Relaxed structures from a DFT study of trisilylamine adsorbed on bare TiN(111), ending in Ti

They can include metastable forms and reference structures, such as a clean host or a free molecule. Learned potentials proposed many of the starting structures, and made any amorphous part.

A slab (H9N37O12Si3Ti48, net moment 1.7 μB), relaxed in r2SCAN+rVV10 with the first 48 atoms held:
109
Lattice="10.3475 0 0 -5.1737 8.9612 0 0 0 29" pbc="T T F"
O 1.725 0 5
O 6.898 0 5
O -0.862 1.494 5
O 4.311 1.494 5
O 1.725 2.987 5
O 6.898 2.987 5
O -0.862 4.481 5
O 4.311 4.481 5
O -3.449 5.974 5
O 1.725 5.974 5
O -0.862 7.468 5
O 4.311 7.468 5
Ti 3.449 0 5.95
Ti 8.623 0 5.95
Ti 0.862 1.494 5.95
Ti 6.036 1.494 5.95
Ti -1.725 2.987 5.95
Ti 3.449 2.987 5.95
Ti 0.862 4.481 5.95
Ti 6.036 4.481 5.95
Ti -1.725 5.974 5.95
Ti 3.449 5.974 5.95
Ti -4.311 7.468 5.95
Ti 0.862 7.468 5.95
N 0 0 7.17
N 5.174 0 7.17
N 2.587 1.494 7.17
N 7.761 1.494 7.17
N 0 2.987 7.17
N 5.174 2.987 7.17
N -2.587 4.481 7.17
N 2.587 4.481 7.17
N 0 5.974 7.17
N 5.174 5.974 7.17
N -2.587 7.468 7.17
N 2.587 7.468 7.17
Ti 1.725 0 8.389
Ti 6.898 0 8.389
Ti -0.862 1.494 8.389
Ti 4.311 1.494 8.389
Ti 1.725 2.987 8.389
Ti 6.898 2.987 8.389
Ti -0.862 4.481 8.389
Ti 4.311 4.481 8.389
Ti -3.449 5.974 8.389
Ti 1.725 5.974 8.389
Ti -0.862 7.468 8.389
Ti 4.311 7.468 8.389
N 3.452 0.002 9.627
N 8.617 0.001 9.627
N 0.863 1.497 9.627
N 6.04 1.494 9.626
N -1.722 2.983 9.63
N 3.453 2.994 9.628
N 0.861 4.484 9.626
N 6.044 4.485 9.625
N -1.721 5.97 9.627
N 3.448 5.984 9.625
N -4.308 7.474 9.619
N 0.858 7.468 9.63
Ti 5.182 5.989 10.843
Ti 5.17 0.004 10.862
Ti 2.593 1.504 10.864
Ti 7.754 1.501 10.886
Ti 0.005 2.986 10.862
Ti 5.193 2.984 10.867
Ti -2.581 4.47 10.877
Ti 2.575 4.496 10.867
Ti 0.01 5.972 10.886
Ti -2.589 7.457 10.854
Ti 2.574 7.467 10.877
Ti 5.166 8.954 10.854
N 1.729 0.008 12.039
N 4.312 4.482 12.046
N -0.861 1.492 12.085
N 4.323 1.519 12.078
N 1.74 3.01 12.078
N 6.907 2.99 12.097
N -0.864 4.473 12.098
N -3.446 5.969 12.09
N 1.723 5.983 12.097
N -0.865 7.468 12.085
N 4.306 7.468 12.09
N 1.719 8.956 12.098
Ti 8.65 0.011 13.244
Ti 0.853 1.499 13.202
Ti 6.029 1.483 13.206
Ti -1.704 2.979 13.22
Ti 3.457 3.001 13.209
Ti 0.857 4.47 13.206
Ti 6.005 4.494 13.196
Ti -1.729 6.002 13.244
Ti 3.476 5.955 13.195
Ti -4.282 7.518 13.224
Ti 0.845 7.481 13.22
Ti -1.716 8.956 13.202
H 5.173 0.022 14.19
H 0.019 2.998 14.19
H 6.389 4.757 14.967
H 3.511 6.423 14.965
Si 5.024 5.717 15.231
H -2.037 5.954 15.197
Si -2.628 7.423 15.23
H 3.589 8.685 15.199
Si 5.157 8.904 15.23
N 5.925 7.275 15.398
H 0.239 0.692 16.487
H -2.105 8.013 16.489
H 4.733 5.216 16.6

A slab (H9N37O12Si3Ti48, net moment 1.9 μB), relaxed in rev-vdW-DF2 with the first 48 atoms held:
109
Lattice="10.362 0 0 -5.181 8.9737 0 0 0 29.0406" pbc="T T F"
O 1.727 0 5.007
O 6.908 0 5.007
O -0.863 1.496 5.007
O 4.317 1.496 5.007
O 1.727 2.991 5.007
O 6.908 2.991 5.007
O -0.863 4.487 5.007
O 4.317 4.487 5.007
O -3.454 5.982 5.007
O 1.727 5.982 5.007
O -0.863 7.479 5.007
O 4.317 7.479 5.007
Ti 3.454 0 5.958
Ti 8.635 0 5.958
Ti 0.863 1.496 5.958
Ti 6.045 1.496 5.958
Ti -1.727 2.991 5.958
Ti 3.454 2.991 5.958
Ti 0.863 4.487 5.958
Ti 6.045 4.487 5.958
Ti -1.727 5.982 5.958
Ti 3.454 5.982 5.958
Ti -4.317 7.479 5.958
Ti 0.863 7.479 5.958
N 0 0 7.18
N 5.181 0 7.18
N 2.591 1.496 7.18
N 7.772 1.496 7.18
N 0 2.991 7.18
N 5.181 2.991 7.18
N -2.591 4.487 7.18
N 2.591 4.487 7.18
N 0 5.982 7.18
N 5.181 5.982 7.18
N -2.591 7.479 7.18
N 2.591 7.479 7.18
Ti 1.727 0 8.401
Ti 6.908 0 8.401
Ti -0.863 1.496 8.401
Ti 4.317 1.496 8.401
Ti 1.727 2.991 8.401
Ti 6.908 2.991 8.401
Ti -0.863 4.487 8.401
Ti 4.317 4.487 8.401
Ti -3.454 5.982 8.401
Ti 1.727 5.982 8.401
Ti -0.863 7.479 8.401
Ti 4.317 7.479 8.401
N 3.455 0.008 9.637
N 8.629 0 9.637
N 0.87 1.501 9.637
N 6.046 1.498 9.635
N -1.722 2.986 9.641
N 3.459 2.999 9.64
N 0.864 4.489 9.635
N 6.05 4.485 9.637
N -1.724 5.977 9.637
N 3.449 5.987 9.637
N -4.316 7.48 9.627
N 0.857 7.48 9.641
Ti 0.001 -0.001 10.85
Ti -2.592 7.479 10.85
Ti 5.185 0.011 10.885
Ti 2.597 1.507 10.887
Ti 7.761 1.494 10.885
Ti 0.008 3 10.884
Ti 5.189 2.984 10.886
Ti -2.583 4.477 10.884
Ti 2.58 4.49 10.886
Ti 0.004 5.973 10.885
Ti 5.183 5.985 10.85
Ti 2.578 7.48 10.885
N 1.735 0.013 12.105
N -0.865 1.503 12.075
N 4.321 1.511 12.127
N 1.739 3.002 12.126
N 6.919 2.984 12.128
N -0.858 4.475 12.127
N 4.316 4.483 12.076
N -3.446 5.974 12.105
N 1.715 5.989 12.127
N -0.856 7.481 12.075
N 4.306 7.481 12.105
N 1.714 8.973 12.128
Ti 8.667 0.038 13.225
Ti 0.825 1.49 13.223
Ti 6.047 1.5 13.225
Ti -1.715 2.982 13.227
Ti 3.465 3.011 13.227
Ti 0.866 4.492 13.224
Ti 6.006 4.504 13.225
Ti -1.711 6.029 13.222
Ti 3.487 5.958 13.222
Ti -4.316 7.482 13.199
Ti 0.849 7.483 13.227
Ti -1.713 8.937 13.226
H 3.048 0.15 15.016
H 1.211 1.215 15.008
H 6.375 4.767 15.015
H -2.149 5.826 15.002
H 3.528 6.422 15.008
H 3.534 8.543 15.011
Si -0.061 0.119 15.244
Si 5.114 5.873 15.245
Si -2.456 7.478 15.245
N -4.315 7.482 15.298
H -0.286 0.515 16.669
H 4.883 5.482 16.669
H -2 7.469 16.669

A slab (H9N37O12Si3Ti48, net moment 1.6 μB), relaxed in vdW-DF2 with the first 48 atoms held:
109
Lattice="10.6041 0 0 -5.3021 9.1834 0 0 0 29.7192" pbc="T T F"
O 1.768 0 5.124
O 7.069 0 5.124
O -0.883 1.531 5.124
O 4.418 1.531 5.124
O 1.768 3.061 5.124
O 7.069 3.061 5.124
O -0.883 4.592 5.124
O 4.418 4.592 5.124
O -3.535 6.122 5.124
O 1.768 6.122 5.124
O -0.883 7.653 5.124
O 4.418 7.653 5.124
Ti 3.534 0 6.098
Ti 8.837 0 6.098
Ti 0.883 1.531 6.098
Ti 6.186 1.531 6.098
Ti -1.768 3.061 6.098
Ti 3.534 3.061 6.098
Ti 0.883 4.592 6.098
Ti 6.186 4.592 6.098
Ti -1.768 6.122 6.098
Ti 3.534 6.122 6.098
Ti -4.418 7.653 6.098
Ti 0.883 7.653 6.098
N 0 0 7.348
N 5.302 0 7.348
N 2.651 1.531 7.348
N 7.953 1.531 7.348
N 0 3.061 7.348
N 5.302 3.061 7.348
N -2.651 4.592 7.348
N 2.651 4.592 7.348
N 0 6.122 7.348
N 5.302 6.122 7.348
N -2.651 7.653 7.348
N 2.651 7.653 7.348
Ti 1.768 0 8.597
Ti 7.069 0 8.597
Ti -0.883 1.531 8.597
Ti 4.418 1.531 8.597
Ti 1.768 3.061 8.597
Ti 7.069 3.061 8.597
Ti -0.883 4.592 8.597
Ti 4.418 4.592 8.597
Ti -3.535 6.122 8.597
Ti 1.768 6.122 8.597
Ti -0.883 7.653 8.597
Ti 4.418 7.653 8.597
N 3.535 0.007 9.861
N 8.831 -0.001 9.861
N 0.89 1.535 9.861
N 6.187 1.532 9.856
N -1.764 3.058 9.861
N 3.538 3.066 9.86
N 0.884 4.593 9.856
N 6.191 4.59 9.861
N -1.765 6.117 9.861
N 3.53 6.127 9.861
N -4.418 7.654 9.853
N 0.879 7.654 9.861
Ti -0.003 0.005 11.095
Ti 5.306 0.013 11.132
Ti 2.654 1.535 11.146
Ti 7.939 1.528 11.133
Ti 0.009 3.071 11.132
Ti 5.311 3.052 11.133
Ti -2.647 4.588 11.144
Ti 2.638 4.595 11.133
Ti 0.005 6.109 11.132
Ti 5.3 6.118 11.095
Ti -2.646 7.653 11.095
Ti 2.646 7.655 11.144
N 1.777 0.017 12.398
N -0.886 1.538 12.351
N 4.42 1.542 12.407
N 1.777 3.068 12.407
N 7.078 3.057 12.407
N -0.881 4.583 12.408
N 4.416 4.587 12.352
N -3.525 6.108 12.399
N 1.759 6.128 12.407
N -0.876 7.655 12.351
N 4.401 7.655 12.399
N 1.758 9.182 12.408
Ti 6.188 1.535 13.522
Ti -1.753 3.045 13.52
Ti 3.549 3.085 13.521
Ti 0.886 4.596 13.521
Ti -4.417 7.656 13.467
Ti 0.863 7.657 13.52
Ti 8.869 0.056 13.552
Ti 0.829 1.533 13.552
Ti 6.131 4.599 13.551
Ti 3.568 6.079 13.55
Ti -1.735 6.178 13.551
Ti -1.738 9.137 13.553
H 3.088 0.097 15.35
H 1.196 1.19 15.346
H 6.491 4.933 15.349
H -2.222 6.027 15.343
H 3.677 6.563 15.346
H 3.679 8.748 15.347
Si -0.055 0.102 15.594
Si 5.246 6.027 15.594
N -4.417 7.656 15.601
Si -2.536 7.655 15.594
H -0.27 0.478 17.011
H 5.028 5.654 17.011
H -2.103 7.652 17.011

A slab (H9N37O12Si3Ti48), relaxed in rev-vdW-DF2 with the first 48 atoms held:
109
Lattice="10.362 0 0 -5.181 8.9737 0 0 0 29.0406" pbc="T T F"
O 1.727 0 5.007
O 6.908 0 5.007
O -0.863 1.496 5.007
O 4.317 1.496 5.007
O 1.727 2.991 5.007
O 6.908 2.991 5.007
O -0.863 4.487 5.007
O 4.317 4.487 5.007
O -3.454 5.982 5.007
O 1.727 5.982 5.007
O -0.863 7.479 5.007
O 4.317 7.479 5.007
Ti 3.454 0 5.958
Ti 8.635 0 5.958
Ti 0.863 1.496 5.958
Ti 6.045 1.496 5.958
Ti -1.727 2.991 5.958
Ti 3.454 2.991 5.958
Ti 0.863 4.487 5.958
Ti 6.045 4.487 5.958
Ti -1.727 5.982 5.958
Ti 3.454 5.982 5.958
Ti -4.317 7.479 5.958
Ti 0.863 7.479 5.958
N 0 0 7.18
N 5.181 0 7.18
N 2.591 1.496 7.18
N 7.772 1.496 7.18
N 0 2.991 7.18
N 5.181 2.991 7.18
N -2.591 4.487 7.18
N 2.591 4.487 7.18
N 0 5.982 7.18
N 5.181 5.982 7.18
N -2.591 7.479 7.18
N 2.591 7.479 7.18
Ti 1.727 0 8.401
Ti 6.908 0 8.401
Ti -0.863 1.496 8.401
Ti 4.317 1.496 8.401
Ti 1.727 2.991 8.401
Ti 6.908 2.991 8.401
Ti -0.863 4.487 8.401
Ti 4.317 4.487 8.401
Ti -3.454 5.982 8.401
Ti 1.727 5.982 8.401
Ti -0.863 7.479 8.401
Ti 4.317 7.479 8.401
N 3.456 0.003 9.641
N 8.63 0.001 9.64
N 0.865 1.499 9.641
N 6.049 1.495 9.637
N -1.725 2.987 9.643
N 3.458 2.998 9.64
N 0.861 4.49 9.637
N 6.052 4.491 9.638
N -1.724 5.979 9.64
N 3.454 5.992 9.638
N -4.314 7.484 9.633
N 0.858 7.478 9.643
Ti 5.177 0.005 10.874
Ti 2.597 1.506 10.878
Ti 7.765 1.501 10.896
Ti 0.006 2.99 10.874
Ti 5.202 2.986 10.876
Ti -2.585 4.476 10.888
Ti 2.575 4.502 10.876
Ti 0.008 5.98 10.896
Ti 5.189 5.996 10.859
Ti -2.592 7.47 10.869
Ti 2.578 7.478 10.888
Ti 5.174 8.968 10.869
N 1.733 0.01 12.061
N 4.326 1.524 12.104
N 9.498 1.492 12.108
N 1.747 3.013 12.104
N 6.917 2.992 12.121
N -0.864 4.481 12.124
N 4.317 4.486 12.068
N 1.723 5.991 12.121
N 6.909 5.977 12.113
N -0.867 7.476 12.108
N 4.312 7.476 12.113
N 1.722 8.971 12.124
Ti 0.848 1.505 13.214
Ti 6.035 1.48 13.213
Ti -1.704 2.985 13.228
Ti 3.463 3.008 13.212
Ti 0.854 4.47 13.213
Ti 6.013 4.494 13.204
Ti 3.476 5.959 13.204
Ti -4.288 7.529 13.235
Ti 0.846 7.495 13.228
Ti -1.712 8.965 13.214
Ti 8.664 0.004 13.252
Ti -1.738 6.009 13.252
H 5.178 0.021 14.221
H 0.02 2.999 14.221
H 6.408 4.754 14.984
H 3.503 6.431 14.984
H -2.03 5.95 15.211
Si -2.627 7.432 15.249
H 3.577 8.695 15.211
Si 5.159 8.919 15.249
Si 5.025 5.712 15.252
N 5.929 7.278 15.414
H 0.224 0.683 16.526
H -2.112 8.014 16.526
H 4.732 5.203 16.628

A slab (H9N37O12Si3Ti48), relaxed in vdW-DF2 with the first 48 atoms held:
109
Lattice="10.6041 0 0 -5.3021 9.1834 0 0 0 29.7192" pbc="T T F"
O 1.768 0 5.124
O 7.069 0 5.124
O -0.883 1.531 5.124
O 4.418 1.531 5.124
O 1.768 3.061 5.124
O 7.069 3.061 5.124
O -0.883 4.592 5.124
O 4.418 4.592 5.124
O -3.535 6.122 5.124
O 1.768 6.122 5.124
O -0.883 7.653 5.124
O 4.418 7.653 5.124
Ti 3.534 0 6.098
Ti 8.837 0 6.098
Ti 0.883 1.531 6.098
Ti 6.186 1.531 6.098
Ti -1.768 3.061 6.098
Ti 3.534 3.061 6.098
Ti 0.883 4.592 6.098
Ti 6.186 4.592 6.098
Ti -1.768 6.122 6.098
Ti 3.534 6.122 6.098
Ti -4.418 7.653 6.098
Ti 0.883 7.653 6.098
N 0 0 7.348
N 5.302 0 7.348
N 2.651 1.531 7.348
N 7.953 1.531 7.348
N 0 3.061 7.348
N 5.302 3.061 7.348
N -2.651 4.592 7.348
N 2.651 4.592 7.348
N 0 6.122 7.348
N 5.302 6.122 7.348
N -2.651 7.653 7.348
N 2.651 7.653 7.348
Ti 1.768 0 8.597
Ti 7.069 0 8.597
Ti -0.883 1.531 8.597
Ti 4.418 1.531 8.597
Ti 1.768 3.061 8.597
Ti 7.069 3.061 8.597
Ti -0.883 4.592 8.597
Ti 4.418 4.592 8.597
Ti -3.535 6.122 8.597
Ti 1.768 6.122 8.597
Ti -0.883 7.653 8.597
Ti 4.418 7.653 8.597
N 3.537 0.002 9.862
N 8.832 0 9.863
N 0.884 1.533 9.862
N 6.188 1.53 9.859
N -1.766 3.058 9.865
N 3.538 3.066 9.86
N 0.882 4.594 9.859
N 6.193 4.597 9.863
N -1.765 6.118 9.863
N 3.536 6.131 9.863
N -4.416 7.657 9.858
N 0.881 7.652 9.865
Ti 5.296 0.005 11.12
Ti 2.654 1.536 11.129
Ti 7.945 1.536 11.145
Ti 0.007 3.059 11.121
Ti 5.324 3.056 11.127
Ti 2.635 4.608 11.127
Ti 7.955 4.584 11.148
Ti 0.008 6.118 11.145
Ti 5.31 6.136 11.114
Ti -2.648 7.643 11.117
Ti 2.643 7.65 11.148
Ti 5.292 9.181 11.117
N 1.775 0.013 12.339
N 4.417 4.59 12.348
N 9.72 1.526 12.388
N 4.427 1.557 12.38
N 1.786 3.082 12.38
N 7.076 3.064 12.403
N -0.885 4.587 12.403
N 1.766 6.13 12.403
N 7.069 6.111 12.411
N 4.409 7.647 12.411
N -0.887 7.65 12.388
N 1.764 9.18 12.403
Ti 0.868 1.54 13.533
Ti 6.177 1.514 13.515
Ti -1.747 3.05 13.526
Ti 3.539 3.069 13.509
Ti 0.873 4.576 13.515
Ti 6.138 4.588 13.533
Ti 3.555 6.08 13.533
Ti -4.38 7.719 13.518
Ti 0.863 7.665 13.526
Ti -1.752 9.175 13.533
Ti 8.86 0.016 13.566
Ti -1.766 6.151 13.566
H 5.313 0.02 14.505
H 0.011 3.08 14.505
H 6.509 4.901 15.328
H 3.641 6.558 15.328
H -2.139 6.144 15.549
H 3.739 8.872 15.549
Si 5.159 5.876 15.606
Si -2.695 7.618 15.601
Si 5.293 9.127 15.601
N 6.075 7.461 15.71
H 0.196 0.618 16.908
H -2.214 8.132 16.908
H 4.88 5.392 16.98
